Relaxed structures from a DFT study of HfCl4 adsorbed on bare Re(0001)

They can include metastable forms and reference structures, such as a clean host or a free molecule. Learned potentials proposed many of the starting structures, and made any amorphous part.

A slab (Cl4HfRe64), relaxed in r2SCAN+rVV10 with the first 32 atoms held:
69
Lattice="11.0061 0 0 -5.503 9.5315 0 0 0 28" pbc="T T F"
Re 0 1.589 5
Re 2.752 1.589 5
Re 5.503 1.589 5
Re 8.255 1.589 5
Re -1.376 3.971 5
Re 1.376 3.971 5
Re 4.127 3.971 5
Re 6.879 3.971 5
Re -2.752 6.354 5
Re 0 6.354 5
Re 2.752 6.354 5
Re 5.503 6.354 5
Re -4.127 8.737 5
Re -1.376 8.737 5
Re 1.376 8.737 5
Re 4.127 8.737 5
Re 1.376 0.794 7.226
Re 4.127 0.794 7.226
Re 6.879 0.794 7.226
Re 9.63 0.794 7.226
Re 0 3.177 7.226
Re 2.752 3.177 7.226
Re 5.503 3.177 7.226
Re 8.255 3.177 7.226
Re -1.376 5.56 7.226
Re 1.376 5.56 7.226
Re 4.127 5.56 7.226
Re 6.879 5.56 7.226
Re -2.752 7.943 7.226
Re 0 7.943 7.226
Re 2.752 7.943 7.226
Re 5.503 7.943 7.226
Re -0.006 1.588 9.517
Re 2.748 1.587 9.499
Re 5.505 1.603 9.526
Re 8.253 1.589 9.525
Re -1.385 3.97 9.508
Re 1.371 3.997 9.532
Re 6.868 3.962 9.526
Re 2.727 6.346 9.533
Re -2.75 6.356 9.503
Re 0.003 6.353 9.534
Re 5.503 6.357 9.499
Re -4.134 8.741 9.522
Re -1.376 8.736 9.503
Re 1.372 8.746 9.508
Re 4.125 8.742 9.517
Re 4.125 3.973 9.552
Re 1.371 0.78 11.599
Re 4.137 0.778 11.562
Re 6.879 0.794 11.6
Re 9.626 0.796 11.608
Re 2.7 3.116 11.627
Re -0.038 3.175 11.57
Re 8.256 3.177 11.6
Re -1.385 5.566 11.592
Re 4.154 5.637 11.628
Re 6.898 5.561 11.562
Re -2.739 7.935 11.612
Re -0.01 7.947 11.592
Re 2.733 7.977 11.57
Re 5.513 7.954 11.598
Re 5.513 3.171 11.706
Re 1.352 5.573 11.715
Hf 3.377 4.404 13.893
Cl 2.144 2.22 14.031
Cl 4.645 6.566 14.034
Cl 5.475 3.194 14.345
Cl 1.282 5.613 14.336

A slab (Cl4HfRe64), relaxed in r2SCAN+rVV10 with the first 32 atoms held:
69
Lattice="11.0061 0 0 -5.503 9.5315 0 0 0 28" pbc="T T F"
Re 0 1.589 5
Re 2.752 1.589 5
Re 5.503 1.589 5
Re 8.255 1.589 5
Re -1.376 3.971 5
Re 1.376 3.971 5
Re 4.127 3.971 5
Re 6.879 3.971 5
Re -2.752 6.354 5
Re 0 6.354 5
Re 2.752 6.354 5
Re 5.503 6.354 5
Re -4.127 8.737 5
Re -1.376 8.737 5
Re 1.376 8.737 5
Re 4.127 8.737 5
Re 1.376 0.794 7.226
Re 4.127 0.794 7.226
Re 6.879 0.794 7.226
Re 9.63 0.794 7.226
Re 0 3.177 7.226
Re 2.752 3.177 7.226
Re 5.503 3.177 7.226
Re 8.255 3.177 7.226
Re -1.376 5.56 7.226
Re 1.376 5.56 7.226
Re 4.127 5.56 7.226
Re 6.879 5.56 7.226
Re -2.752 7.943 7.226
Re 0 7.943 7.226
Re 2.752 7.943 7.226
Re 5.503 7.943 7.226
Re 2.75 1.594 9.528
Re 5.501 1.586 9.511
Re 8.261 1.585 9.526
Re -1.392 3.982 9.535
Re 1.385 3.971 9.517
Re 4.123 3.976 9.515
Re 6.872 3.969 9.514
Re -2.753 6.359 9.512
Re -0.001 6.357 9.517
Re 2.748 6.357 9.514
Re 5.496 6.35 9.509
Re -4.135 8.745 9.517
Re -1.376 8.739 9.519
Re 1.374 8.735 9.516
Re 4.117 8.745 9.52
Re 0.005 1.586 9.571
Re 4.16 0.799 11.591
Re 6.872 0.798 11.591
Re 0.001 3.205 11.634
Re 2.745 3.186 11.614
Re 5.493 3.185 11.595
Re 8.222 3.173 11.612
Re 4.119 5.548 11.614
Re -1.371 5.598 11.621
Re 1.394 5.57 11.599
Re 6.847 5.566 11.598
Re -2.746 7.917 11.576
Re 0.006 7.941 11.599
Re 2.741 7.93 11.598
Re 5.496 7.93 11.573
Re 1.443 0.748 11.677
Re 9.609 0.764 11.681
Cl -1.414 4.01 13.669
Hf 0.463 2.024 14.018
Cl 1.886 0.063 14.163
Cl 9.451 0.723 14.326
Cl 1.629 3.459 15.463

A slab (Cl4HfRe64), relaxed in rev-vdW-DF2 with the first 32 atoms held:
69
Lattice="11.06 0 0 -5.53 9.5782 0 0 0 28.1372" pbc="T T F"
Re 0 1.597 5.024
Re 2.765 1.597 5.024
Re 5.53 1.597 5.024
Re 8.295 1.597 5.024
Re -1.383 3.99 5.024
Re 1.383 3.99 5.024
Re 4.147 3.99 5.024
Re 6.913 3.99 5.024
Re -2.766 6.385 5.024
Re 0 6.385 5.024
Re 2.766 6.385 5.024
Re 5.53 6.385 5.024
Re -4.147 8.78 5.024
Re -1.383 8.78 5.024
Re 1.383 8.78 5.024
Re 4.147 8.78 5.024
Re 1.383 0.798 7.261
Re 4.147 0.798 7.261
Re 6.913 0.798 7.261
Re 9.677 0.798 7.261
Re 0 3.193 7.261
Re 2.765 3.193 7.261
Re 5.53 3.193 7.261
Re 8.295 3.193 7.261
Re -1.383 5.587 7.261
Re 1.383 5.587 7.261
Re 4.147 5.587 7.261
Re 6.913 5.587 7.261
Re -2.766 7.982 7.261
Re 0 7.982 7.261
Re 2.765 7.982 7.261
Re 5.53 7.982 7.261
Re 2.764 1.593 9.542
Re -2.762 6.386 9.548
Re 5.532 6.388 9.542
Re -1.382 8.777 9.548
Re -0.005 1.595 9.559
Re 5.534 1.611 9.568
Re 8.294 1.597 9.568
Re -1.39 3.989 9.551
Re 1.379 4.014 9.574
Re 4.145 3.992 9.595
Re 6.902 3.98 9.568
Re 0.005 6.383 9.573
Re 2.743 6.377 9.575
Re -4.154 8.784 9.564
Re 1.381 8.788 9.551
Re 4.146 8.785 9.559
Re 4.158 0.778 11.619
Re -0.038 3.19 11.627
Re -1.389 5.592 11.648
Re 6.935 5.589 11.62
Re -0.008 7.985 11.648
Re 2.748 8.016 11.627
Re 1.38 0.781 11.653
Re 6.914 0.796 11.656
Re 9.674 0.8 11.664
Re 2.715 3.132 11.681
Re 8.298 3.192 11.656
Re 4.175 5.661 11.681
Re -2.751 7.973 11.668
Re 5.544 7.993 11.653
Re 5.542 3.186 11.755
Re 1.361 5.599 11.764
Hf 3.393 4.426 13.96
Cl 2.145 2.248 14.106
Cl 4.654 6.596 14.107
Cl 5.501 3.209 14.395
Cl 1.286 5.642 14.383

A slab (Cl4HfRe64), relaxed in vdW-DF2 with the first 32 atoms held:
69
Lattice="11.3362 0 0 -5.6681 9.8175 0 0 0 28.84" pbc="T T F"
Re 0 1.637 5.15
Re 2.835 1.637 5.15
Re 5.668 1.637 5.15
Re 8.503 1.637 5.15
Re -1.417 4.09 5.15
Re 1.417 4.09 5.15
Re 4.251 4.09 5.15
Re 7.085 4.09 5.15
Re -2.835 6.545 5.15
Re 0 6.545 5.15
Re 2.835 6.545 5.15
Re 5.668 6.545 5.15
Re -4.251 8.999 5.15
Re -1.417 8.999 5.15
Re 1.417 8.999 5.15
Re 4.251 8.999 5.15
Re 1.417 0.818 7.443
Re 4.251 0.818 7.443
Re 7.085 0.818 7.443
Re 9.919 0.818 7.443
Re 0 3.272 7.443
Re 2.835 3.272 7.443
Re 5.668 3.272 7.443
Re 8.503 3.272 7.443
Re -1.417 5.727 7.443
Re 1.417 5.727 7.443
Re 4.251 5.727 7.443
Re 7.085 5.727 7.443
Re -2.835 8.181 7.443
Re 0 8.181 7.443
Re 2.835 8.181 7.443
Re 5.668 8.181 7.443
Re -0.007 1.637 9.796
Re 2.836 1.635 9.783
Re 8.501 1.637 9.811
Re 5.672 1.653 9.812
Re -1.424 4.089 9.792
Re 1.417 4.113 9.828
Re 7.072 4.079 9.812
Re -2.831 6.545 9.79
Re 0.008 6.54 9.816
Re 2.815 6.533 9.828
Re 5.67 6.544 9.783
Re -4.258 9.003 9.802
Re -1.415 8.997 9.79
Re 1.415 9.006 9.792
Re 4.247 9.005 9.796
Re 4.245 4.094 9.862
Re 1.415 0.8 11.928
Re 4.259 0.796 11.911
Re 7.086 0.814 11.946
Re -0.038 3.267 11.918
Re 8.506 3.274 11.946
Re -1.422 5.73 11.938
Re 7.108 5.731 11.911
Re -0.005 8.184 11.938
Re 2.82 8.217 11.918
Re 5.683 8.192 11.928
Re 9.918 0.819 11.955
Re 2.78 3.202 11.99
Re 5.69 3.26 12.04
Re 4.285 5.809 11.99
Re -2.82 8.173 11.956
Re 1.393 5.741 12.053
Hf 3.496 4.526 14.395
Cl 2.251 2.353 14.687
Cl 4.756 6.691 14.688
Cl 1.353 5.764 14.835
Cl 5.634 3.292 14.86
